Relaxed structures from a DFT study of the etch step (*N)2(*NH)Si(NH2) + H2O(g) → (*N)2(*NH)Si(OH) + NH3(g) (H2O replacing NH2) on β-Si3N4(0001) with 6.0 NH2 and 6.0 NH per nm²

They can include metastable forms and reference structures, such as a clean host or a free molecule. Learned potentials proposed many of the starting structures, and made any amorphous part.

A slab (H47N69OSi45), relaxed in r2SCAN+rVV10 with the first 60 atoms held:
162
Lattice="13.1581 0 0 -6.5791 11.3953 0 0 0 25" pbc="T T F"
H 10.907 0.976 6
H 6.859 1.361 6
H 1.971 1.461 6
H 4.328 4.775 6
H 0.28 5.159 6
H 8.55 5.26 6
H -2.251 8.573 6
H 6.859 8.958 6
H 1.971 9.058 6
H 4.546 1.866 6.36
H -0.657 2.727 6.36
H 9.269 3.005 6.359
H -2.033 5.664 6.36
H 5.922 6.525 6.36
H 2.689 6.803 6.359
H 4.546 9.463 6.36
H -0.657 10.323 6.36
H -3.89 10.602 6.359
N 8.772 0 7.197
Si 10.487 0.212 7.197
Si 7.731 1.379 7.197
Si 1.52 2.207 7.197
N -0.203 2.392 7.197
N 4.609 2.426 7.197
N 8.752 2.779 7.197
N 2.193 3.798 7.197
Si 3.908 4.011 7.197
Si 1.152 5.177 7.197
Si 8.099 6.006 7.197
N -1.97 6.225 7.197
N 6.376 6.191 7.197
N 2.173 6.577 7.197
N -4.386 7.597 7.197
Si -2.672 7.809 7.197
Si 7.731 8.975 7.197
Si 1.52 9.804 7.197
N -0.203 9.989 7.197
N 4.609 10.023 7.197
N -4.406 10.375 7.197
N 4.386 0 8.649
N 10.985 1.02 8.649
N 1.97 1.372 8.649
N 6.783 1.406 8.649
Si 5.059 1.591 8.649
Si -1.152 2.42 8.649
Si 9.251 3.586 8.649
N -2.193 3.799 8.649
N 4.406 4.818 8.649
N 0.203 5.205 8.649
N 8.549 5.171 8.649
Si -1.52 5.389 8.649
Si 5.427 6.218 8.649
Si 2.672 7.384 8.649
N 4.386 7.597 8.649
N -2.173 8.617 8.649
N 1.97 8.969 8.649
N 6.782 9.003 8.649
Si 5.059 9.188 8.649
Si -1.152 10.017 8.649
Si -3.908 11.183 8.649
Si 10.492 0.2 10.103
Si 7.741 1.387 10.098
Si 1.507 2.208 10.103
N -0.218 2.391 10.094
N 4.615 2.414 10.094
N 8.758 2.792 10.093
N 2.192 3.799 10.131
Si 3.912 4.002 10.101
Si 1.158 5.189 10.104
Si 8.085 6.007 10.101
N -1.961 6.21 10.096
N 6.36 6.191 10.095
N 2.181 6.59 10.095
N -4.385 7.598 10.129
Si -2.664 7.796 10.102
Si 7.739 8.988 10.102
Si 1.506 9.804 10.101
N -0.219 9.987 10.095
N 4.619 10.01 10.095
N -4.397 10.391 10.097
N 2.193 11.393 10.124
N 6.796 1.41 11.549
Si 5.08 1.584 11.545
N 10.981 1.004 11.556
N 1.959 1.382 11.559
Si -1.168 2.403 11.552
Si 9.243 3.602 11.555
N 10.963 3.796 11.649
N 4.41 4.803 11.555
N 0.215 5.215 11.562
N 8.531 5.177 11.555
Si -1.506 5.381 11.558
Si 5.417 6.209 11.557
Si 2.671 7.401 11.555
N 4.389 7.601 11.65
N -2.167 8.597 11.557
N 1.953 8.972 11.554
N 6.798 9.019 11.558
Si 5.077 9.19 11.56
Si -1.161 10.002 11.557
Si -3.912 11.202 11.559
N 4.388 -0.001 11.653
N -0.156 2.399 12.923
N 4.583 2.465 12.925
N 8.741 2.73 12.936
N -2.017 6.244 12.944
N 6.421 6.216 12.941
N 2.183 6.519 12.934
N -0.155 10.011 12.938
N 4.572 10.061 12.94
N -4.396 10.321 12.944
Si 10.481 0.236 13.033
Si 7.725 1.36 13.01
Si 1.534 2.215 13.026
Si 3.901 4.031 13.021
Si 1.149 5.16 13.021
Si 8.116 6.007 13.02
Si -2.681 7.819 13.019
Si 7.724 8.96 13.022
Si 1.542 9.805 13.018
N 2.2 3.799 13.181
N -4.386 7.597 13.18
N 2.19 11.394 13.172
H 9.505 2.671 13.611
H -2.453 5.613 13.617
H 2.938 6.486 13.618
H 6.082 6.895 13.622
H 4.176 9.429 13.635
H -3.622 10.238 13.604
H -0.504 10.675 13.627
H 4.367 1.826 13.679
H -0.555 2.953 13.674
N 10.852 1.137 14.445
N 6.728 1.307 14.433
N 4.341 4.91 14.437
N 8.686 5.179 14.424
N -2.241 8.726 14.425
N 6.726 8.89 14.43
N 2.104 8.975 14.424
H 1.799 0.4 14.5
N 1.897 1.408 14.514
N 0.175 5.148 14.465
H -0.517 5.888 14.496
H 6.194 2.141 14.635
H 8.393 4.223 14.564
H 5.313 5.134 14.59
H 1.79 8.028 14.574
H -1.259 8.917 14.562
H 6.08 9.652 14.581
H 11.775 1.396 14.764
H 2.724 1.675 15.028
H 10.261 0.943 15.241
H 7.237 1.014 15.257
H 3.872 4.64 15.29
H 0.762 5.199 15.292
H 8.648 5.711 15.282
H -2.674 8.402 15.279
H 7.225 8.664 15.279
H 2.094 9.514 15.278
H 0.562 2.172 15.701
H -0.286 3.441 15.702
O -0.18 2.602 16.173

A slab (H47N69OSi45), relaxed in r2SCAN+rVV10 with the first 60 atoms held:
162
Lattice="13.1581 0 0 -6.5791 11.3953 0 0 0 25" pbc="T T F"
H 10.907 0.976 6
H 6.859 1.361 6
H 1.971 1.461 6
H 4.328 4.775 6
H 0.28 5.159 6
H 8.55 5.26 6
H -2.251 8.573 6
H 6.859 8.958 6
H 1.971 9.058 6
H 4.546 1.866 6.36
H -0.657 2.727 6.36
H 9.269 3.005 6.359
H -2.033 5.664 6.36
H 5.922 6.525 6.36
H 2.689 6.803 6.359
H 4.546 9.463 6.36
H -0.657 10.323 6.36
H -3.89 10.602 6.359
N 8.772 0 7.197
Si 10.487 0.212 7.197
Si 7.731 1.379 7.197
Si 1.52 2.207 7.197
N -0.203 2.392 7.197
N 4.609 2.426 7.197
N 8.752 2.779 7.197
N 2.193 3.798 7.197
Si 3.908 4.011 7.197
Si 1.152 5.177 7.197
Si 8.099 6.006 7.197
N -1.97 6.225 7.197
N 6.376 6.191 7.197
N 2.173 6.577 7.197
N -4.386 7.597 7.197
Si -2.672 7.809 7.197
Si 7.731 8.975 7.197
Si 1.52 9.804 7.197
N -0.203 9.989 7.197
N 4.609 10.023 7.197
N -4.406 10.375 7.197
N 4.386 0 8.649
N 10.985 1.02 8.649
N 1.97 1.372 8.649
N 6.783 1.406 8.649
Si 5.059 1.591 8.649
Si -1.152 2.42 8.649
Si 9.251 3.586 8.649
N -2.193 3.799 8.649
N 4.406 4.818 8.649
N 0.203 5.205 8.649
N 8.549 5.171 8.649
Si -1.52 5.389 8.649
Si 5.427 6.218 8.649
Si 2.672 7.384 8.649
N 4.386 7.597 8.649
N -2.173 8.617 8.649
N 1.97 8.969 8.649
N 6.782 9.003 8.649
Si 5.059 9.188 8.649
Si -1.152 10.017 8.649
Si -3.908 11.183 8.649
N 8.773 -0.001 10.125
Si 10.493 0.2 10.102
Si 7.741 1.388 10.098
Si 1.506 2.209 10.1
N -0.22 2.388 10.098
N 4.614 2.415 10.095
N 8.759 2.792 10.094
N 2.191 3.798 10.126
Si 3.909 4.003 10.101
Si 1.157 5.189 10.108
Si 8.084 6.006 10.102
N -1.96 6.209 10.097
N 6.359 6.19 10.096
N 2.181 6.59 10.093
N -4.386 7.597 10.13
Si -2.664 7.794 10.101
Si 7.739 8.987 10.102
Si 1.507 9.805 10.1
N -0.219 9.988 10.094
N 4.619 10.011 10.095
N -4.397 10.39 10.096
N 6.797 1.406 11.55
Si 5.08 1.586 11.546
N 10.98 1.002 11.558
N 1.958 1.38 11.554
Si -1.167 2.403 11.557
Si 9.245 3.603 11.555
N 4.4 4.807 11.554
N 0.221 5.215 11.565
N 8.531 5.176 11.556
Si -1.496 5.382 11.561
Si 5.412 6.207 11.558
Si 2.667 7.4 11.552
N 4.387 7.6 11.65
N -2.17 8.599 11.555
N 1.955 8.976 11.552
N 6.796 9.02 11.558
Si 5.075 9.187 11.558
Si -1.163 10.002 11.554
Si -3.91 11.2 11.556
N 4.388 0 11.653
N 10.965 3.796 11.654
N -0.159 2.388 12.937
N 4.592 2.478 12.92
N 8.741 2.729 12.936
N -2.021 6.247 12.94
N 6.419 6.211 12.941
N 2.166 6.53 12.927
N -0.158 10.009 12.936
N 4.569 10.056 12.942
N -4.394 10.319 12.944
Si 10.476 0.23 13.029
Si 7.726 1.358 13.009
Si 1.537 2.222 13.013
Si 3.896 4.037 13.025
Si 8.114 6.007 13.019
Si -2.682 7.819 13.015
Si 7.722 8.959 13.02
Si 1.538 9.798 13.018
Si 1.142 5.168 13.051
N 2.196 3.798 13.171
N 8.77 7.597 13.182
N 2.187 11.39 13.177
H 9.503 2.674 13.613
H -2.456 5.616 13.613
H 2.884 6.547 13.646
H 6.075 6.882 13.627
H 4.165 9.422 13.63
H -3.615 10.227 13.598
H -0.521 10.652 13.635
H 4.531 1.873 13.726
H -0.561 2.944 13.685
H 1.758 0.383 14.419
N 10.852 1.132 14.446
N 6.735 1.324 14.442
N 4.332 4.891 14.448
N 8.686 5.18 14.425
N -2.243 8.726 14.426
N 6.724 8.894 14.429
N 2.089 8.969 14.43
N 1.893 1.387 14.505
N 0.26 5.211 14.51
H 8.394 4.224 14.563
H 5.289 5.139 14.641
H -0.562 5.79 14.569
H 1.735 8.039 14.604
H -1.254 8.882 14.566
H 6.064 9.646 14.567
H 11.786 1.366 14.749
H 6.288 2.198 14.686
H 2.811 1.553 14.896
H 0.234 4.425 15.147
H 10.269 0.922 15.243
H 7.237 0.967 15.245
H 3.765 4.766 15.271
H 8.642 5.714 15.281
H -2.673 8.379 15.273
H 7.224 8.683 15.282
H 2.088 9.526 15.274
H 0.731 2.076 15.634
O -0.015 2.537 16.11
H 0.172 2.44 17.046

A slab (H44N68OSi45), relaxed in r2SCAN+rVV10 with the first 60 atoms held:
158
Lattice="13.1581 0 0 -6.5791 11.3953 0 0 0 25" pbc="T T F"
H 10.907 0.976 6
H 6.859 1.361 6
H 1.971 1.461 6
H 4.328 4.775 6
H 0.28 5.159 6
H 8.55 5.26 6
H -2.251 8.573 6
H 6.859 8.958 6
H 1.971 9.058 6
H 4.546 1.866 6.36
H -0.657 2.727 6.36
H 9.269 3.005 6.359
H -2.033 5.664 6.36
H 5.922 6.525 6.36
H 2.689 6.803 6.359
H 4.546 9.463 6.36
H -0.657 10.323 6.36
H -3.89 10.602 6.359
N 8.772 0 7.197
Si 10.487 0.212 7.197
Si 7.731 1.379 7.197
Si 1.52 2.207 7.197
N -0.203 2.392 7.197
N 4.609 2.426 7.197
N 8.752 2.779 7.197
N 2.193 3.798 7.197
Si 3.908 4.011 7.197
Si 1.152 5.177 7.197
Si 8.099 6.006 7.197
N -1.97 6.225 7.197
N 6.376 6.191 7.197
N 2.173 6.577 7.197
N -4.386 7.597 7.197
Si -2.672 7.809 7.197
Si 7.731 8.975 7.197
Si 1.52 9.804 7.197
N -0.203 9.989 7.197
N 4.609 10.023 7.197
N -4.406 10.375 7.197
N 4.386 0 8.649
N 10.985 1.02 8.649
N 1.97 1.372 8.649
N 6.783 1.406 8.649
Si 5.059 1.591 8.649
Si -1.152 2.42 8.649
Si 9.251 3.586 8.649
N -2.193 3.799 8.649
N 4.406 4.818 8.649
N 0.203 5.205 8.649
N 8.549 5.171 8.649
Si -1.52 5.389 8.649
Si 5.427 6.218 8.649
Si 2.672 7.384 8.649
N 4.386 7.597 8.649
N -2.173 8.617 8.649
N 1.97 8.969 8.649
N 6.782 9.003 8.649
Si 5.059 9.188 8.649
Si -1.152 10.017 8.649
Si -3.908 11.183 8.649
N 8.772 0.001 10.131
Si 10.494 0.201 10.103
Si 7.738 1.391 10.102
Si 1.504 2.21 10.096
N -0.22 2.393 10.094
N 4.618 2.412 10.096
N 8.759 2.794 10.096
N 2.193 3.799 10.128
Si 3.914 3.999 10.103
Si 1.16 5.189 10.102
Si 8.084 6.006 10.102
N -1.961 6.212 10.095
N 6.36 6.19 10.096
N 2.182 6.591 10.095
N -4.387 7.597 10.13
Si -2.666 7.797 10.101
Si 7.738 8.987 10.102
Si 1.508 9.805 10.102
N -0.218 9.988 10.094
N 4.618 10.01 10.095
N -4.394 10.385 10.096
N 1.95 1.374 11.542
N 10.99 1.003 11.557
N 6.795 1.42 11.557
Si 5.076 1.586 11.557
Si -1.162 2.408 11.558
Si 9.247 3.604 11.558
N -2.192 3.799 11.65
N 4.412 4.797 11.56
N 0.217 5.217 11.555
N 8.533 5.178 11.557
Si -1.501 5.385 11.557
Si 5.416 6.205 11.559
Si 2.667 7.399 11.558
N 4.387 7.596 11.649
N -2.171 8.602 11.555
N 1.954 8.973 11.556
N 6.798 9.028 11.56
Si 5.074 9.185 11.558
Si -1.16 10.004 11.555
Si -3.909 11.202 11.552
N -2.191 11.394 11.649
N -0.156 2.416 12.939
N 4.555 2.448 12.94
N 8.752 2.728 12.94
N 6.424 6.222 12.939
N -2.011 6.252 12.939
N 2.172 6.521 12.938
N -0.155 10.017 12.936
N 4.561 10.05 12.938
Si 10.478 0.229 13.022
Si 7.725 1.364 13.021
Si 1.536 2.213 13.006
Si 3.894 4.023 13.024
Si 1.143 5.157 13.022
Si 8.118 6.015 13.019
Si -2.677 7.821 13.017
Si 7.722 8.968 13.025
Si 1.54 9.806 13.019
N -4.395 10.342 12.966
N 8.773 0.001 13.183
N 2.191 3.793 13.176
N -4.383 7.607 13.179
H 4.183 1.818 13.645
H 9.509 2.683 13.622
H -0.494 3.093 13.623
H -2.418 5.62 13.627
H 2.924 6.481 13.626
H 6.08 6.893 13.625
H 4.148 9.418 13.622
H -3.588 10.199 13.581
H -0.494 10.696 13.617
H 1.909 0.401 14.138
O 2.025 1.356 14.317
N 10.917 1.13 14.428
N 6.725 1.293 14.43
N 4.33 4.92 14.433
N 0.148 5.077 14.428
N 8.684 5.187 14.427
N -2.246 8.739 14.416
N 6.72 8.896 14.429
N 2.1 8.975 14.426
H 11.897 1.328 14.574
H 6.079 2.053 14.586
H 8.374 4.235 14.562
H 5.308 5.126 14.575
H -0.505 5.826 14.604
H 1.788 8.025 14.568
H -1.268 8.947 14.559
H 6.058 9.648 14.558
H 10.475 0.818 15.281
H 7.22 1.053 15.277
H 3.892 4.591 15.282
H 0.619 4.777 15.269
H 8.621 5.721 15.282
H -2.693 8.443 15.273
H 7.225 8.708 15.284
H 2.055 9.511 15.281
